Relaxed structures from a DFT study of interstitial H in amorphous Ga-Zn oxide (Ga:Zn = 1:1)

They can include metastable forms and reference structures, such as a clean host or a free molecule. Learned potentials proposed many of the starting structures, and made any amorphous part.

A periodic cell (Ga36HO90Zn36, charge +1), relaxed in HSE06:
163
Lattice="12.7133 0 0 0 12.7133 0 0 0 12.7133" pbc="T T T"
Zn 3.67 8.981 0.049
Zn 9.853 10.45 0.018
O 2.899 1.524 0.1
Zn 2.663 12.18 0.128
Ga 6.917 9.342 0.242
O 9.668 3.569 0.409
Ga 4.443 6.064 0.382
O 5.234 9.874 0.61
O 8.017 10.767 0.569
O 12.515 9.104 0.697
Zn 4.988 1.801 0.844
Ga 1.401 2.352 0.808
O 2.973 5.015 0.805
O 0.381 6.458 0.774
O 5.789 12.646 1
O 7.028 2.545 1.078
Zn 12.365 12.319 1.108
Ga 7.684 12.499 1.15
O 7.529 7.945 1.261
O 10.731 11.355 1.448
O 0.082 1.356 1.521
Ga 6.346 4.176 1.476
O 2.971 8.116 1.654
Zn 9.355 8.18 1.686
Zn 9.583 4.811 1.843
Zn 1.135 7.921 1.803
Ga 4.973 11.168 1.901
O 3.157 11.407 1.871
O 5.118 6.353 2.135
O 10.359 6.556 2.068
O 4.802 3.324 2.191
Ga 11.751 9.828 2.304
O 1.762 3.129 2.428
O 7.564 4.929 2.649
Ga 3.125 4.279 2.7
Zn 6.939 6.83 2.683
O 0.224 11.145 2.655
O 8.207 0.011 2.855
O 10.05 9.419 3.041
Ga 3.795 7.305 3.052
Zn 9.863 11.815 3.203
O 12.593 8.277 3.302
O 6.036 10.763 3.305
Ga 1.893 11.31 3.277
Zn 0.75 1.621 3.41
O 9.867 3.868 3.538
Ga 11.481 6.781 3.497
O 2.747 5.89 3.578
O 12.466 5.275 3.805
Ga 5.166 2.49 3.887
O 4.938 0.721 3.982
Zn 6.659 12.481 4.037
O 1.854 0.215 4.081
Ga 8.152 3.833 4.148
O 4.519 8.391 4.309
Zn 6.3 9.205 4.328
O 2.034 9.766 4.311
Ga 11.456 3.903 4.442
O 7.574 7.645 4.417
O 6.86 2.633 4.54
O 3.777 3.513 4.47
O 12.203 2.302 4.669
Zn 9.474 8.558 4.696
Zn 1.368 5.581 4.869
O 10.562 12.207 4.93
O 10.746 7.181 5.141
Zn 0.501 8.862 5.15
Zn 3.392 0.332 5.164
Ga 3.525 9.611 5.308
Zn 10.893 1.229 5.625
O 8.166 4.921 5.668
O 3.879 11.293 5.843
O 9.244 2.343 5.94
Ga 7.459 6.596 5.959
O 7.024 12.387 6.014
Ga 3.086 3.345 6.146
O 0.929 7.089 6.128
Zn 11.144 10.88 6.111
Zn 7.501 1.564 6.206
O 1.497 4.176 6.178
O 9.491 9.756 6.178
O 11.188 4.471 6.292
O 6.267 9.608 6.272
Zn 11.649 6.399 6.637
O 12.699 9.978 6.649
Zn 7.958 10.807 6.597
O 3.091 1.582 6.697
Ga 9.447 3.977 6.717
O 5.695 6.624 6.703
Zn 5.458 11.485 6.831
O 3.503 8.571 6.907
Zn 0.04 3.364 7.164
O 4.471 3.841 7.302
Ga 5.348 8.398 7.295
O 11.68 1.754 7.439
O 8.371 7.054 7.446
Ga 2.184 7.375 7.441
Ga 4.925 5.459 7.947
Zn 9.153 8.717 7.868
O 6.872 2.148 7.961
Zn 5 2.177 8.14
Zn 1.03 10.332 8.211
H 9.624 11.736 8.178
O 10.591 11.874 8.23
Zn 2.271 1.055 8.335
O 3.155 6.053 8.36
O 8.974 4.12 8.463
O 8.204 10.357 8.528
O 11.671 6.293 8.604
O 5.211 11.053 8.69
O 1.272 8.291 8.767
O 2.101 11.817 8.813
Ga 10.88 1.045 8.872
O 1.034 3.699 8.916
Zn 7.866 5.796 8.86
O 5.817 8.53 9.024
O 10.697 8.916 9.038
Ga 8.105 2.638 9.201
O 4.096 0.981 9.283
Ga 12.207 7.898 9.295
O 9.125 1.087 9.5
Ga 2.433 4.716 9.536
O 6.003 5.532 9.456
Ga 3.815 11.819 9.539
Ga 6.695 10.165 9.575
Ga 10.906 10.61 9.634
Ga 10.696 5.374 9.957
O 12.686 10.659 10.02
O 11.22 3.605 10.228
O 9.102 6.287 10.19
O 11.991 1.053 10.287
O 1.748 1.53 10.267
Ga 0.204 2.727 10.292
O 3.774 3.69 10.274
Zn 5.733 7.323 10.5
Zn 0.747 12.484 10.5
Zn 2.081 7.694 10.661
O 6.978 11.714 10.661
Ga 8.603 12.518 10.799
Ga 3.489 1.913 10.926
O 7.602 3.194 10.852
O 1.812 5.832 10.868
Zn 5.71 3.873 10.971
O 9.947 11.295 10.989
O 12.623 8.161 11.056
Zn 8.853 7.774 11.245
O 7.163 8.77 11.179
O 3.873 11.883 11.351
O 2.308 9.352 11.505
O 5.231 1.887 11.618
Zn 5.629 12.645 11.633
O 11.277 5.821 11.681
O 4.321 7.306 11.781
Ga 0.578 9.88 11.787
O 0.605 3.526 12.213
Zn 11.259 3.941 12.216
O 0.825 11.69 12.328
O 8.479 0.72 12.411
Ga 8.278 2.582 12.47
Ga 11.732 7.391 12.536
O 10.088 8.452 12.529
O 5.85 4.96 12.613
Ga 1.387 5.262 12.571

A periodic cell (Ga36HO90Zn36, charge +1), relaxed in r2SCAN:
163
Lattice="12.7133 0 0 0 12.7133 0 0 0 12.7133" pbc="T T T"
Zn 3.662 8.965 0.012
Zn 2.656 12.175 0.104
O 2.94 1.514 0.203
O 9.638 3.577 0.387
Ga 4.506 6.049 0.392
Ga 6.939 9.254 0.428
O 8.021 10.711 0.502
O 5.245 9.816 0.616
O 12.577 9.106 0.719
Ga 1.401 2.347 0.842
O 3.026 4.997 0.803
O 0.432 6.448 0.794
Zn 4.994 1.77 0.879
O 5.785 12.598 0.983
O 7.043 2.487 1.076
Zn 12.355 12.324 1.109
Ga 7.693 12.458 1.089
O 7.583 7.883 1.416
O 10.735 11.316 1.399
O 0.06 1.36 1.541
Ga 6.394 4.133 1.498
O 3.007 8.102 1.635
Zn 9.562 4.824 1.833
Zn 9.392 8.232 1.835
O 3.154 11.379 1.849
Zn 1.179 7.92 1.857
Ga 4.966 11.132 1.909
O 10.353 6.563 2.11
O 4.813 3.318 2.19
O 5.159 6.34 2.152
Ga 11.771 9.844 2.305
O 1.748 3.145 2.461
Ga 3.132 4.284 2.705
O 7.601 4.878 2.686
O 0.21 11.185 2.689
Zn 6.963 6.75 2.816
O 8.238 12.701 2.788
Ga 3.833 7.309 3.045
O 10.062 9.516 3.131
Zn 9.846 11.717 3.21
O 12.579 8.281 3.294
O 6.086 10.745 3.284
Ga 1.903 11.301 3.279
Zn 0.744 1.615 3.421
O 9.933 3.878 3.491
Ga 11.486 6.77 3.53
O 2.758 5.908 3.572
O 12.52 5.29 3.787
Ga 5.151 2.478 3.881
O 4.94 0.698 3.996
Zn 6.696 12.511 3.956
O 1.863 0.221 4.066
Ga 8.248 3.748 4.211
O 2.028 9.7 4.243
O 4.561 8.378 4.317
Ga 11.504 3.92 4.416
Zn 6.338 9.226 4.384
O 6.839 2.634 4.518
O 3.773 3.519 4.471
O 7.601 7.665 4.474
O 12.237 2.311 4.715
Zn 9.505 8.6 4.775
Zn 1.395 5.619 4.879
O 10.464 12.209 4.951
Zn 0.461 8.887 5.139
Zn 3.362 0.365 5.191
O 10.765 7.205 5.172
Ga 3.499 9.563 5.285
Zn 10.821 1.245 5.552
O 9.179 2.454 5.728
O 8.191 4.94 5.679
O 3.839 11.276 5.713
O 7.09 12.43 5.938
Ga 7.48 6.601 6.001
Ga 3.079 3.362 6.147
O 0.919 7.105 6.132
Zn 7.468 1.62 6.162
O 1.49 4.202 6.181
O 9.517 9.777 6.245
O 11.211 4.523 6.261
O 6.271 9.648 6.318
Zn 11.147 10.996 6.258
O 0.016 9.998 6.62
Zn 8.193 11.058 6.645
Zn 5.48 11.525 6.559
O 3.091 1.602 6.728
Ga 9.499 3.979 6.715
Zn 11.667 6.43 6.672
O 5.7 6.674 6.761
O 3.5 8.583 6.924
Zn 0.02 3.317 7.066
O 4.458 3.854 7.318
Ga 5.347 8.446 7.337
O 11.433 1.926 7.366
O 8.361 7.054 7.511
Ga 2.156 7.41 7.461
O 6.85 2.118 7.929
Ga 4.896 5.479 7.949
Zn 9.079 8.75 7.903
Zn 4.98 2.145 8.093
O 10.85 11.864 8.094
Zn 0.964 10.428 8.204
Zn 2.155 1.332 8.431
O 8.971 4.069 8.443
O 3.124 6.061 8.377
O 8.136 10.403 8.52
O 5.047 11.315 8.454
O 11.707 6.3 8.643
Ga 10.867 0.888 8.726
O 1.158 3.475 8.838
Zn 7.847 5.728 8.847
O 1.253 8.33 8.781
O 1.961 11.988 8.791
O 10.661 8.93 9.011
O 5.755 8.722 9.122
Ga 8.106 2.583 9.174
Ga 6.481 10.495 9.241
O 3.987 1.125 9.32
Ga 12.179 7.962 9.295
O 9.107 1.031 9.437
Ga 2.418 4.688 9.525
O 5.981 5.562 9.46
Ga 10.871 10.681 9.482
Ga 3.684 11.973 9.471
Ga 10.729 5.397 9.985
O 12.655 10.619 10.045
O 11.969 1.059 10.164
O 9.068 6.164 10.188
Ga 0.182 2.696 10.304
O 11.315 3.69 10.308
O 3.757 3.756 10.385
O 1.707 1.541 10.496
Zn 5.687 7.303 10.451
Zn 0.677 12.474 10.489
O 6.894 11.681 10.624
Zn 2.017 7.664 10.655
Ga 8.568 12.464 10.7
O 7.59 3.169 10.82
O 1.709 5.793 10.83
H 7.622 8.976 10.782
O 9.899 11.24 10.913
Ga 3.468 1.977 11.019
Zn 5.718 3.86 10.987
O 12.61 8.126 11.074
O 3.84 11.864 11.287
O 7.293 8.347 11.441
O 2.301 9.327 11.483
O 5.233 1.881 11.643
Zn 5.579 12.635 11.634
Zn 9.08 7.232 11.661
O 11.055 5.906 11.816
O 4.326 7.277 11.776
Ga 0.569 9.885 11.767
O 8.441 0.671 12.329
O 0.59 3.552 12.286
Zn 11.284 3.986 12.296
O 0.817 11.694 12.334
Ga 8.273 2.544 12.439
O 5.924 4.949 12.627
Ga 1.441 5.249 12.587
Ga 11.793 7.419 12.616
O 10.111 8.437 12.669
Zn 9.88 10.423 12.654

A periodic cell (Ga36HO90Zn36, charge +1), relaxed in HSE06:
163
Lattice="12.7133 0 0 0 12.7133 0 0 0 12.7133" pbc="T T T"
Zn 3.668 8.933 0.027
Zn 2.655 12.182 0.107
O 2.931 1.52 0.196
O 9.644 3.571 0.382
Ga 4.523 6.033 0.407
Ga 6.938 9.253 0.435
O 8.015 10.71 0.497
O 5.247 9.819 0.607
O 12.572 9.112 0.704
Ga 1.399 2.354 0.842
O 3.031 5.003 0.812
O 0.439 6.459 0.774
Zn 4.985 1.761 0.879
O 5.785 12.592 0.98
O 7.049 2.475 1.068
Zn 12.358 12.325 1.104
Ga 7.69 12.455 1.085
O 7.58 7.891 1.424
O 10.738 11.317 1.398
O 0.065 1.363 1.535
Ga 6.402 4.108 1.506
O 3.004 8.113 1.664
Zn 9.562 4.799 1.849
Zn 1.173 7.927 1.842
Zn 9.399 8.213 1.824
Ga 4.964 11.126 1.9
O 3.157 11.386 1.852
O 10.341 6.544 2.132
O 4.821 3.307 2.196
O 5.159 6.342 2.163
Ga 11.77 9.844 2.295
O 1.761 3.141 2.457
Ga 3.14 4.277 2.708
O 7.597 4.862 2.69
O 0.222 11.172 2.664
Zn 6.97 6.738 2.812
O 8.227 12.687 2.782
Ga 3.831 7.299 3.055
O 10.07 9.502 3.116
Zn 9.852 11.734 3.204
O 12.578 8.283 3.285
O 6.069 10.732 3.279
Ga 1.902 11.3 3.275
Zn 0.74 1.616 3.417
O 9.924 3.859 3.507
Ga 11.485 6.781 3.531
O 2.768 5.893 3.579
O 12.506 5.297 3.8
Ga 5.155 2.477 3.888
O 4.939 0.705 3.997
Zn 6.684 12.492 3.953
O 1.853 0.215 4.064
Ga 8.242 3.746 4.224
O 4.543 8.372 4.327
O 2.026 9.715 4.254
Ga 11.494 3.926 4.422
Zn 6.317 9.215 4.389
O 6.836 2.638 4.529
O 3.782 3.517 4.473
O 7.593 7.66 4.477
O 12.236 2.326 4.708
Zn 9.507 8.605 4.769
Zn 1.393 5.613 4.875
O 10.501 12.218 4.933
Zn 0.466 8.887 5.139
Zn 3.354 0.362 5.181
O 10.777 7.22 5.173
Ga 3.495 9.567 5.288
Zn 10.829 1.255 5.547
O 9.174 2.452 5.74
O 8.189 4.944 5.68
O 3.838 11.276 5.713
O 7.082 12.421 5.933
Ga 7.472 6.604 6.002
Ga 3.087 3.368 6.144
O 0.931 7.103 6.132
Zn 7.466 1.609 6.167
O 1.497 4.194 6.175
O 9.506 9.785 6.236
O 11.199 4.522 6.265
O 6.259 9.644 6.322
Zn 11.135 11.002 6.264
O 0.013 10.007 6.614
Zn 5.471 11.518 6.57
O 3.107 1.611 6.724
Ga 9.489 3.977 6.715
Zn 11.678 6.425 6.664
Zn 8.163 11.038 6.657
O 5.696 6.679 6.766
O 3.498 8.586 6.925
Zn 0.019 3.323 7.065
O 4.457 3.868 7.318
Ga 5.34 8.447 7.343
O 11.448 1.917 7.367
O 8.346 7.061 7.507
Ga 2.161 7.412 7.46
O 6.84 2.087 7.937
Zn 9.082 8.753 7.896
Ga 4.897 5.486 7.953
Zn 4.97 2.151 8.081
O 10.85 11.87 8.105
Zn 0.959 10.445 8.193
Zn 2.163 1.325 8.424
O 8.943 4.05 8.431
O 3.123 6.063 8.376
O 8.115 10.389 8.523
O 5.043 11.322 8.466
O 11.713 6.319 8.642
Ga 10.866 0.893 8.726
O 1.164 3.488 8.84
Zn 7.861 5.726 8.849
O 1.253 8.332 8.772
O 1.962 11.996 8.79
O 10.664 8.944 9.003
O 5.737 8.731 9.126
Ga 8.094 2.569 9.172
Ga 6.469 10.495 9.248
O 3.984 1.131 9.32
Ga 12.179 7.982 9.281
O 9.109 1.029 9.44
Ga 2.425 4.691 9.529
O 5.985 5.577 9.453
Ga 10.875 10.687 9.487
Ga 3.681 11.984 9.473
Ga 10.757 5.418 9.992
O 12.657 10.621 10.043
O 11.97 1.073 10.156
O 9.093 6.166 10.178
Ga 0.187 2.703 10.292
O 11.336 3.711 10.304
O 3.76 3.753 10.38
O 1.704 1.552 10.491
Zn 5.688 7.308 10.453
Zn 0.671 12.484 10.488
Zn 1.99 7.672 10.638
O 6.896 11.685 10.618
Ga 8.57 12.462 10.7
O 7.588 3.147 10.821
O 1.732 5.795 10.838
H 7.626 8.992 10.798
O 9.897 11.239 10.911
Ga 3.462 1.978 11.016
Zn 5.719 3.841 11.008
O 12.608 8.136 11.058
O 3.833 11.873 11.282
O 7.303 8.355 11.444
O 2.3 9.311 11.502
O 5.221 1.876 11.647
Zn 9.081 7.238 11.648
Zn 5.576 12.63 11.634
O 11.062 5.916 11.816
O 4.359 7.267 11.805
Ga 0.58 9.891 11.764
O 8.444 0.665 12.329
O 0.598 3.562 12.295
Zn 11.288 3.991 12.288
O 0.819 11.698 12.324
Ga 8.282 2.536 12.438
O 5.93 4.93 12.646
Ga 1.453 5.252 12.59
Ga 11.803 7.429 12.599
O 10.118 8.433 12.667
Zn 9.874 10.426 12.657

A periodic cell (Ga36HO90Zn36, charge -1), relaxed in r2SCAN:
163
Lattice="12.7133 0 0 0 12.7133 0 0 0 12.7133" pbc="T T T"
O 2.955 1.54 0.122
Zn 3.677 9.017 0.052
Zn 2.662 12.2 0.139
Ga 6.92 9.365 0.244
Ga 4.47 6.053 0.382
O 9.749 3.55 0.478
O 5.241 9.884 0.649
O 8.047 10.775 0.561
O 12.517 9.104 0.699
Zn 5.015 1.814 0.83
Ga 1.434 2.364 0.812
O 2.99 5.024 0.822
O 0.376 6.451 0.763
O 5.822 12.659 0.974
O 7.069 2.543 1.107
Zn 12.387 12.325 1.102
Ga 7.718 12.514 1.135
O 7.541 7.961 1.254
O 10.751 11.362 1.421
O 0.129 1.346 1.53
Ga 6.383 4.186 1.49
O 2.975 8.099 1.636
Zn 9.358 8.257 1.67
Zn 9.595 4.876 1.826
Zn 1.136 7.93 1.784
Ga 5 11.22 1.93
O 3.173 11.375 1.851
O 10.39 6.622 2.009
O 5.152 6.36 2.133
O 4.817 3.337 2.181
Ga 11.764 9.852 2.302
O 1.76 3.145 2.444
O 7.614 4.96 2.644
Ga 3.149 4.264 2.724
Zn 6.965 6.855 2.692
O 0.255 11.162 2.654
O 8.254 0.035 2.842
Ga 3.819 7.311 3.042
O 10.048 9.469 3.052
Zn 9.875 11.781 3.222
O 12.601 8.298 3.296
O 6.1 10.777 3.304
Ga 1.931 11.305 3.283
Zn 0.805 1.593 3.434
O 9.92 3.917 3.505
Ga 11.494 6.793 3.471
O 2.805 5.88 3.609
O 12.516 5.298 3.741
O 4.993 0.632 3.808
Ga 5.163 2.421 3.852
O 1.979 0.228 4.038
Zn 6.74 12.474 4.093
Ga 8.222 3.808 4.163
O 4.555 8.394 4.296
O 2.048 9.731 4.286
Ga 11.516 3.92 4.4
O 7.588 7.665 4.422
Zn 6.329 9.24 4.358
O 6.841 2.689 4.479
O 3.759 3.414 4.475
O 12.203 2.288 4.627
Zn 9.507 8.599 4.717
Zn 1.385 5.61 4.861
O 10.649 12.207 4.897
O 10.737 7.167 5.108
Zn 3.515 0.322 5.196
Zn 0.483 8.898 5.153
Ga 3.532 9.583 5.315
H 7.669 11.951 5.527
Zn 10.831 1.248 5.576
O 8.217 4.921 5.674
O 9.152 2.4 5.849
Ga 7.471 6.576 5.941
O 3.885 11.252 5.851
O 0.913 7.095 6.118
Ga 3.033 3.265 6.157
O 1.49 4.21 6.16
O 11.226 4.504 6.23
O 9.519 9.723 6.229
Zn 7.342 1.796 6.28
O 6.224 9.629 6.302
Zn 11.096 10.981 6.286
O 5.831 0.667 6.617
O 2.738 1.516 6.603
Zn 11.647 6.427 6.629
Zn 7.956 10.79 6.643
Ga 9.514 3.978 6.734
O 5.698 6.543 6.686
O 12.692 9.956 6.661
O 3.503 8.51 6.891
Zn 5.418 11.547 6.946
Zn 0.053 3.357 7.129
Ga 5.346 8.338 7.286
O 11.5 1.917 7.372
O 4.401 3.679 7.353
O 8.375 7.038 7.432
Ga 2.173 7.337 7.448
Ga 4.937 5.312 7.909
Zn 9.141 8.693 7.899
Zn 5.22 1.922 8
O 6.997 2.729 8.04
O 10.849 11.868 8.109
Zn 0.993 10.342 8.221
O 3.174 6.002 8.332
Zn 2.278 1.086 8.361
O 9.242 4.262 8.529
O 8.116 10.278 8.516
O 11.642 6.301 8.589
Ga 10.9 0.898 8.734
Zn 7.825 5.82 8.84
O 1.263 8.262 8.775
O 5.114 10.899 8.765
O 1.04 3.683 8.891
O 2.07 11.816 8.864
O 5.853 8.409 9.006
O 10.645 8.908 9.108
O 4.113 0.976 9.272
Ga 8.297 2.781 9.281
Ga 12.177 7.901 9.311
O 5.995 5.462 9.449
O 9.153 1.123 9.457
Ga 2.442 4.696 9.53
Ga 10.874 10.685 9.495
Ga 6.655 10.101 9.613
Ga 3.79 11.813 9.581
Ga 10.603 5.34 9.893
O 12.659 10.61 10.044
O 12.017 1.037 10.17
O 9.035 6.335 10.186
O 1.77 1.538 10.302
Ga 0.188 2.707 10.257
O 11.24 3.61 10.285
O 3.765 3.736 10.37
Zn 5.696 7.242 10.478
Zn 0.735 12.459 10.463
O 6.972 11.745 10.609
Zn 2.048 7.695 10.668
Ga 8.603 12.551 10.721
Ga 3.527 1.938 10.91
O 7.725 3.29 10.927
Zn 5.77 3.861 10.929
O 1.808 5.833 10.854
O 9.942 11.324 10.92
O 12.642 8.121 11.071
Zn 8.874 7.87 11.176
O 7.139 8.822 11.169
O 3.892 11.892 11.393
O 2.308 9.354 11.51
O 5.288 1.906 11.596
Zn 5.656 12.657 11.62
O 11.19 5.846 11.653
O 4.343 7.319 11.8
Ga 0.557 9.881 11.769
O 0.628 3.538 12.231
Zn 11.299 3.991 12.233
O 0.835 11.7 12.318
O 8.506 0.724 12.382
Ga 8.348 2.588 12.519
Ga 11.699 7.379 12.537
O 10.082 8.503 12.505
O 5.876 4.948 12.607
Ga 1.415 5.265 12.569
Zn 9.884 10.504 12.662

A periodic cell (Ga36HO90Zn36, charge -1), relaxed in HSE06:
163
Lattice="12.7133 0 0 0 12.7133 0 0 0 12.7133" pbc="T T T"
O 2.949 1.546 0.118
Zn 3.681 8.975 0.059
Zn 2.663 12.206 0.141
Ga 6.919 9.354 0.242
Ga 4.487 6.034 0.395
O 9.754 3.542 0.475
O 5.241 9.878 0.631
O 8.04 10.767 0.551
O 0.381 6.458 0.744
O 12.515 9.108 0.681
Zn 5.012 1.804 0.83
Ga 1.434 2.369 0.812
O 2.995 5.025 0.831
O 5.821 12.648 0.97
O 7.076 2.528 1.103
Zn 12.391 12.322 1.098
Ga 7.714 12.503 1.123
O 7.542 7.956 1.253
O 10.752 11.36 1.42
O 0.134 1.346 1.521
Ga 6.393 4.16 1.501
O 2.97 8.103 1.661
Zn 9.365 8.232 1.663
Zn 9.592 4.85 1.842
Zn 1.13 7.933 1.774
Ga 4.997 11.202 1.911
O 3.176 11.381 1.853
O 10.377 6.599 2.033
O 5.152 6.36 2.142
O 4.826 3.326 2.19
Ga 11.761 9.847 2.289
O 1.773 3.139 2.441
O 0.26 11.145 2.635
Ga 3.158 4.255 2.728
O 7.611 4.942 2.653
Zn 6.971 6.84 2.688
O 8.245 0.022 2.825
Ga 3.817 7.301 3.048
O 10.058 9.45 3.037
Zn 9.88 11.804 3.216
O 12.598 8.296 3.286
O 6.083 10.763 3.29
Ga 1.927 11.298 3.275
Zn 0.799 1.594 3.427
O 9.914 3.902 3.521
Ga 11.492 6.798 3.474
O 2.814 5.867 3.611
O 4.989 0.644 3.825
O 12.506 5.303 3.752
Ga 5.171 2.425 3.866
O 1.96 0.215 4.033
Zn 6.726 12.459 4.07
Ga 8.223 3.807 4.186
O 4.541 8.387 4.303
O 2.049 9.737 4.288
Ga 11.512 3.925 4.405
O 7.577 7.662 4.424
Zn 6.309 9.236 4.367
O 6.843 2.694 4.493
O 3.769 3.417 4.479
O 12.2 2.298 4.619
Zn 9.511 8.599 4.711
Zn 1.387 5.603 4.857
O 10.652 12.217 4.893
O 10.75 7.179 5.112
Zn 0.488 8.898 5.149
Zn 3.491 0.317 5.187
Ga 3.527 9.581 5.315
H 7.655 11.976 5.53
Zn 10.834 1.26 5.572
O 8.219 4.931 5.683
O 3.872 11.248 5.845
O 9.152 2.413 5.856
Ga 7.462 6.582 5.944
O 0.924 7.093 6.117
Ga 3.043 3.271 6.158
O 1.498 4.204 6.158
O 11.224 4.505 6.232
O 9.513 9.732 6.215
Zn 7.344 1.803 6.299
O 6.211 9.633 6.305
Zn 11.09 10.989 6.287
O 5.85 0.66 6.647
O 2.75 1.526 6.604
Zn 11.662 6.422 6.623
O 12.699 9.974 6.645
Zn 7.95 10.79 6.634
Ga 9.515 3.984 6.738
O 5.696 6.551 6.696
O 3.501 8.512 6.891
Zn 5.389 11.554 6.953
Zn 0.057 3.361 7.131
Ga 5.342 8.345 7.292
O 11.509 1.914 7.373
O 4.405 3.693 7.352
O 8.354 7.054 7.434
Ga 2.177 7.338 7.446
Ga 4.936 5.32 7.916
Zn 9.139 8.708 7.888
Zn 5.22 1.925 8
O 7 2.732 8.058
O 10.851 11.876 8.116
Zn 0.988 10.357 8.211
O 3.171 6.004 8.333
Zn 2.285 1.082 8.359
O 9.245 4.255 8.53
O 8.099 10.278 8.509
O 11.635 6.312 8.59
Ga 10.902 0.903 8.733
Zn 7.839 5.818 8.839
O 1.256 8.261 8.762
O 5.106 10.915 8.776
O 1.044 3.694 8.897
O 2.069 11.825 8.865
O 5.821 8.429 9.015
O 10.66 8.928 9.075
O 4.107 0.982 9.278
Ga 8.301 2.78 9.287
Ga 12.17 7.912 9.295
O 5.999 5.474 9.446
O 9.158 1.125 9.46
Ga 2.447 4.7 9.537
Ga 10.882 10.692 9.496
Ga 6.647 10.107 9.606
Ga 3.783 11.824 9.585
Ga 10.614 5.349 9.898
O 12.663 10.614 10.044
O 12.021 1.049 10.161
O 9.043 6.332 10.187
O 1.767 1.55 10.302
Ga 0.192 2.714 10.253
O 11.254 3.625 10.287
O 3.768 3.736 10.366
Zn 5.698 7.25 10.48
Zn 0.732 12.469 10.464
Zn 2.018 7.701 10.645
O 6.976 11.744 10.607
Ga 8.605 12.547 10.715
Ga 3.523 1.943 10.911
O 7.731 3.276 10.934
Zn 5.777 3.856 10.941
O 1.827 5.834 10.863
O 9.941 11.321 10.914
O 12.637 8.132 11.051
Zn 8.86 7.847 11.203
O 7.137 8.812 11.169
O 3.887 11.902 11.391
O 2.307 9.336 11.522
O 5.28 1.905 11.599
Zn 5.654 12.658 11.613
O 11.188 5.854 11.653
O 4.367 7.299 11.823
Ga 0.568 9.888 11.764
O 0.635 3.548 12.241
Zn 11.303 4 12.232
O 0.839 11.702 12.311
O 8.506 0.715 12.376
Ga 8.357 2.576 12.522
Ga 11.712 7.388 12.516
O 10.088 8.496 12.507
O 5.885 4.928 12.628
Ga 1.429 5.267 12.572
Zn 9.878 10.504 12.66
